Relaxed point defects in SnZr3O8 (P1)

Each is one defect in a periodic cell, named by the atoms that it adds and removes. Nearby atoms may have rearranged, and its site needn't be the most stable one. Unless it was free, the lattice is the bulk crystal's, which may come from another functional.

One Zr vacancy (O64Sn8Zr23), relaxed in r2SCAN:
95
Lattice="1.5099 -0.027 -10.7438 -9.5691 -0.1813 -5.5616 2.4348 10.1999 -16.0612" pbc="T T T"
Zr -2.588 9.94 -28.174
O -4.075 8.687 -27.192
O -1.585 8.863 -26.398
Zr -2.889 7.641 -25.423
O -6.295 6.513 -25.055
O -4.395 8.935 -24.5
O 0.767 9.057 -24.4
O -3.861 6.435 -23.88
O -1.961 8.584 -23.684
O 3.126 8.573 -23.486
Zr -5.547 7.282 -23.149
Zr -0.463 7.344 -23.065
Zr -3.235 9.894 -22.784
Zr 1.838 9.948 -22.682
O -6.783 5.744 -22.479
O -1.656 5.95 -22.25
O -4.775 8.748 -21.797
O 0.377 8.769 -21.685
O -4.505 6.2 -21.328
O 0.744 6.238 -21.147
O -2.387 9.007 -20.966
O 2.767 9.266 -20.863
Sn -6.031 4.912 -20.666
Sn -0.857 5.11 -20.512
Zr -3.64 7.646 -20.054
Zr 1.55 7.817 -19.915
O -7.079 6.379 -19.696
O -1.906 6.527 -19.54
O -5.273 3.803 -19.09
O -5.232 8.784 -19.125
O 0.014 9.08 -19.015
O -4.6 6.369 -18.551
O 0.514 6.615 -18.383
O -2.796 3.48 -18.325
O -2.785 8.619 -18.315
O 2.44 8.701 -18.132
Zr -6.393 2.181 -17.811
Zr -6.303 7.253 -17.811
Zr -1.262 7.469 -17.691
Zr -4.08 4.75 -17.398
Zr 0.95 5.032 -17.172
Zr 1.22 10.013 -17.211
O -7.565 5.833 -16.991
O -2.378 5.968 -16.894
O -7.729 0.914 -16.796
O -5.657 3.608 -16.438
O -0.503 3.691 -16.329
O -0.321 8.803 -16.302
O -5.274 1.087 -16.12
O -5.205 6.18 -15.964
O -0.028 6.228 -15.788
O -3.24 3.881 -15.62
O 1.912 3.949 -15.581
O 2.073 9.177 -15.386
Sn -6.743 -0.053 -15.182
Sn -6.798 5.035 -15.236
Sn -1.69 5.07 -15.137
Zr -4.549 2.57 -14.655
Zr 0.671 2.629 -14.579
Zr 0.825 7.794 -14.528
O -2.704 1.461 -14.233
O -2.696 6.498 -14.162
O -8.148 1.175 -14.108
O -5.893 3.964 -13.808
O -0.839 3.929 -13.669
O -5.469 1.027 -13.581
O -0.277 1.404 -13.058
O -0.247 6.509 -13.047
O -3.615 3.416 -12.905
O -7.974 1.747 -12.791
O 1.555 3.542 -12.791
Zr -2.043 2.244 -12.372
Zr -4.881 4.732 -12.005
Zr 0.329 4.889 -11.912
O -8.431 0.801 -11.833
O -3.296 0.839 -11.591
O -1.19 3.677 -10.973
O -6.268 3.642 -10.92
O -5.887 0.925 -10.488
O -0.967 1.132 -10.502
O -3.863 3.883 -10.216
Sn -7.568 -0.044 -9.922
O 1.153 3.987 -9.913
Sn -2.562 -0.057 -9.846
Zr -5.233 2.579 -9.363
Zr -0.197 2.6 -9.313
O -8.665 1.338 -8.938
O -3.461 1.427 -8.839
O -1.37 4.019 -8.25
O -6.217 1.327 -7.863
O -1.052 1.486 -7.696
Zr -2.806 2.281 -6.957
O -3.984 0.851 -6.202
O -1.648 1.156 -5.121
Sn -3.257 0.005 -4.433
